Relaxed surfaces of LaNaPb2SnSe5 (P1)

Miller indices refer to the conventional cell with roughly a = 7.5 Å, b = 7.5 Å, c = 12.2 Å, alpha = 66.1°, beta = 66.0°, gamma = 80.2°. A slab's termination, or an adsorbate's site, needn't be the most stable one. Unless it was free, the lattice is the bulk crystal's, which may come from another functional.

A (2-10) slab (8 La, 8 Na, 16 Pb, 40 Se and 8 Sn atoms), relaxed in r2SCAN with the first 40 atoms held:
80
Lattice="12.3041 0 0 3.116 15.346 0 0 0 24.9358" pbc="T T F"
Se 0.141 0.024 10.891
Sn 2.958 0.06 10.88
Pb 6.151 3.083 10.944
Pb 12.309 3.202 10.936
La 3.046 6.154 10.938
Na 9.281 6.217 10.89
Se 12.358 6.18 10.899
Se 6.099 6.266 10.895
La 6.208 9.302 10.931
Se 6.154 12.313 10.919
Pb 9.24 12.28 10.893
Se 12.315 12.359 10.893
Se 6.291 0.083 10.971
Sn 9.114 0.055 10.966
Se 3.066 3.136 10.963
Se 9.211 3.121 10.975
Se 3.148 9.186 10.968
Na 12.274 9.237 10.972
Se 9.193 9.272 10.996
Pb 3.083 12.364 10.954
Na 0.035 0.105 13.949
Sn 9.133 9.295 13.939
La 6.105 0.042 13.998
Se 3.112 0.068 13.958
Se 9.158 0.154 13.955
Na 3.029 3.125 14.032
Se 6.207 3.074 14.028
La 9.267 3.19 13.991
Se 3.07 6.247 13.953
Se 9.213 6.201 13.978
Pb 12.299 6.168 13.952
Pb 6.142 6.252 14.014
Sn 2.985 9.29 14.026
Se 6.316 9.259 13.951
Se 12.466 9.317 14.031
Pb 12.326 12.317 14.003
Se 3.082 12.355 14.034
Pb 6.18 12.436 13.996
Se 9.241 12.371 14.023
Se 12.252 3.16 14.056
Se 9.333 12.293 7.87
Se 3.001 12.387 7.903
La 0.016 0.038 8.034
Se 2.995 0.044 8.031
Na 6.133 0.044 8.044
Pb 3.169 3.041 8.048
Se 12.264 3.001 8.023
Se 3.249 6.197 8.015
Se 9.388 6.16 8.007
Se 6.11 9.229 7.987
Se 12.242 9.256 8.005
Na 6.246 12.32 7.97
La 12.278 12.251 8.032
Se 12.411 15.254 8.046
Se 6.127 3.111 8.063
Pb 9.201 3.274 8.063
Sn 6.038 6.225 8.086
Sn 12.079 6.347 8.055
Pb 3.173 9.195 8.063
Pb 9.248 9.327 8.065
Sn 12.177 2.967 16.844
Pb 3.004 0.031 16.863
Se 6.146 0.141 16.943
Pb 9.09 0.148 16.872
Se 12.3 0.089 16.92
Sn 5.956 3.106 16.882
Se 9.416 3.1 16.916
Se 3.26 3.191 16.915
Pb 3.219 6.054 16.886
Se 6.103 6.289 16.859
Se 12.246 6.344 16.904
Pb 9.249 6.377 16.889
Na 6.177 9.325 16.878
Se 9.304 9.303 16.877
La 12.291 9.293 16.893
Se 2.998 9.444 16.894
La 3.127 12.45 16.894
Se 12.396 12.294 17.028
Na 9.132 12.364 16.964
Se 6.058 12.41 17.055

A (120) slab (8 La, 8 Na, 16 Pb, 40 Se and 8 Sn atoms), relaxed in r2SCAN with the first 40 atoms held:
80
Lattice="12.3041 0 0 -3.0811 15.2992 0 0 0 25.0018" pbc="T T F"
Pb 9.212 0.007 10.935
Pb 0.005 3.049 10.889
La 9.267 6.104 10.928
Se 3.221 9.203 10.939
Se 6.088 12.188 10.894
Na 9.269 12.182 10.943
Se 3.058 15.245 10.94
Se 3.066 3.076 10.955
Pb 6.151 3.056 11.008
Se 9.211 3.087 10.971
Na 3.029 6.144 10.993
Se 6.207 6.14 11.044
Se -0.052 6.169 10.958
Sn -0.112 9.112 10.961
Se 9.375 9.123 10.997
Sn 6.044 9.198 10.967
Se 0.042 12.191 10.98
La 3.035 12.229 11.006
Pb -0.016 15.244 11.019
Se 9.202 15.27 10.986
Se 3.018 0.022 14.027
Sn 2.958 2.965 14.03
Se 6.291 3.057 14.009
Sn 9.114 3.052 14.036
Na 0.035 6.035 14.012
Se 3.112 6.044 14.049
Se 9.158 6.042 13.963
Se 6.129 9.099 14.009
Pb 9.201 9.16 14.004
Pb -0.007 12.202 13.958
Se 3.055 12.229 14.024
Se 9.2 12.24 14.04
La -3.048 15.257 13.997
Se 0.141 2.976 14.066
La 6.105 6.083 14.076
Se -0.032 9.124 14.055
Pb 3.054 9.098 14.088
Pb 6.14 12.209 14.077
Na 3.018 15.297 14.062
Se 6.196 15.293 14.113
Se 3.249 0.078 7.94
Na 9.251 3.009 7.996
Se 0.079 3.113 7.998
Se 6.078 3.076 8.001
Se 3.117 6.078 7.972
Se 9.255 6.16 8.012
Se 6.218 9.263 8.038
La 6.21 12.243 8.006
Na -0.071 12.288 8.038
Se 3.166 12.305 8.042
Se 9.148 12.319 7.952
Se 6.328 15.232 8.001
Sn 5.943 0.01 8.103
La 3.072 3.084 8.088
Pb -0.027 6.116 8.071
Pb 6.036 6.054 8.095
Pb 9.241 9.125 8.087
Pb 2.964 9.162 8.07
Sn 9.075 15.07 8.114
Se 0.048 9.246 8.164
Pb 6.18 2.879 16.937
Se 3.059 2.985 16.866
Pb 0.083 3.121 16.938
Pb 3.201 5.954 16.916
Pb 9.289 6.162 16.931
La -0.017 9.1 16.922
Sn 2.841 12.091 16.9
Sn 9.057 12.328 16.876
Se 9.209 2.894 16.953
Se -0.083 6.097 17.019
Se 6.106 6.106 16.975
Na 6.144 9.147 16.994
Se 9.29 9.075 16.983
Se 2.979 9.208 17.009
Se 6.308 12.222 17.003
Na 0.117 15.178 16.977
La 6.051 15.223 16.994
Se 9.112 15.161 16.971
Se 0.141 12.085 17.06
Se 3.136 15.258 17.057

A (114) slab (8 La, 8 Na, 16 Pb, 40 Se and 8 Sn atoms), relaxed in r2SCAN with the first 40 atoms held:
80
Lattice="9.6538 0 0 -0.0993 19.4554 0 0 0 25.1268" pbc="T T F"
Sn 6.842 0.954 10.896
Sn 6.709 10.703 10.899
Se 3.898 11.723 10.944
Se 9.634 0.021 10.955
Pb 1.01 2.849 10.994
Se 7.716 3.905 10.996
Na 4.794 4.844 10.96
La 8.674 6.766 10.968
Se 5.837 7.788 10.992
Pb 2.866 8.712 11.005
Pb 0.928 12.675 10.989
Se 7.65 13.621 10.989
La 4.804 14.621 11.045
Se 5.748 17.48 10.984
Pb 2.861 18.55 11.01
Se 3.918 1.915 11.051
Se 9.584 9.659 11.062
Na 8.69 16.539 11.05
Se 1.911 5.868 11.153
Se 1.92 15.515 11.155
La 3.876 1.909 14.044
Sn 1.911 5.847 13.975
Se 8.753 6.866 14.02
Se 4.736 14.62 14.031
Sn 1.945 15.552 13.972
Na 9.55 19.443 14.036
Se 1.038 2.931 14.068
Pb 7.721 3.855 14.081
Se 4.786 4.802 14.138
Pb 5.784 7.819 14.065
Se 2.852 8.764 14.065
La 0.005 9.764 14.121
Na 3.892 11.682 14.126
Se 0.95 12.623 14.06
Pb 7.716 13.693 14.086
Se 8.674 16.513 14.127
Pb 5.766 17.447 14.07
Se 2.818 18.503 14.072
Se 6.766 1.011 14.229
Se 6.775 10.658 14.231
Se 0.963 2.857 8.027
Se 8.641 6.786 8.045
Se 2.833 8.791 8.049
Se 0.99 12.619 8.043
Se 8.762 16.61 8.033
Se 2.786 18.455 8.034
Se 6.838 0.871 8.109
Na 3.926 1.99 8.132
Pb 7.808 4.003 8.108
Se 4.714 4.888 8.054
Pb 5.787 7.604 8.095
Na 9.598 9.719 8.097
Se 6.673 10.759 8.105
La 3.777 11.61 8.063
Pb 7.675 13.587 8.116
Se 4.743 14.452 8.062
Pb 5.769 17.514 8.114
La -0.025 19.453 8.104
Sn 2.16 5.799 8.2
Sn 1.767 15.651 8.235
Sn 6.913 0.878 16.999
Se 3.917 2.089 17.015
Pb 1.033 3.026 16.965
Se 7.688 3.942 16.993
La 4.87 4.922 17.02
Se 2.007 5.784 16.976
Na 8.762 6.806 16.997
Se 5.843 7.734 16.989
Pb 2.896 8.907 16.99
Se 0.053 9.756 17.031
Sn 6.532 10.735 17.014
Se 3.924 11.643 17.041
Pb 0.921 12.554 16.97
Se 7.71 13.667 17.004
Na 4.727 14.546 16.969
Se 1.847 15.641 16.957
La 8.635 16.526 16.978
Se 5.799 17.504 16.994
Pb 2.75 18.405 16.965
Se 9.497 19.354 17.082

A (100) slab (4 La, 4 Na, 8 Pb, 20 Se and 4 Sn atoms), relaxed in r2SCAN with the first 12 atoms held:
40
Lattice="7.4883 0 0 2.462 11.2306 0 0 0 29.3045" pbc="T T F"
Se 3.702 5.063 13.238
Pb 2.387 7.828 13.233
Se 8.692 10.692 13.235
Pb 4.998 2.263 13.279
Sn 1.2 0.669 14.615
Se 7.515 3.236 14.598
Sn 6.135 6.27 14.69
Se 5.018 8.856 14.696
Se 3.689 1.69 16.042
Se 8.708 7.334 16.04
Pb 7.427 10.125 15.985
Pb 2.497 4.525 16.078
Se 1.317 0.35 7.874
Sn 5.006 9.257 8.065
Pb 3.526 1.698 9.236
Se 2.505 4.554 9.264
Pb 8.832 7.115 9.271
Se 7.261 10.149 9.287
Se 3.658 8.438 10.413
La 9.795 11.21 10.397
Se 6.246 2.749 10.62
Na 4.907 5.508 10.59
La 1.202 3.964 11.814
Se 7.476 6.726 11.768
Se 2.318 1.105 11.859
Na 6.169 9.52 11.954
Se 5.064 5.7 17.332
Se 0.088 0.011 17.425
Na 6.272 2.851 17.359
La 3.701 8.411 17.398
Na 7.591 6.733 18.724
Se 1.424 4.008 18.848
Se 6.099 9.528 18.808
La 2.581 1.241 18.872
Pb 3.844 4.861 19.92
Se 5.043 2.316 19.976
Se 2.523 7.996 20.077
Pb 8.899 10.878 20.093
Sn 4.725 9.119 21.221
Se 1.354 0.364 21.445
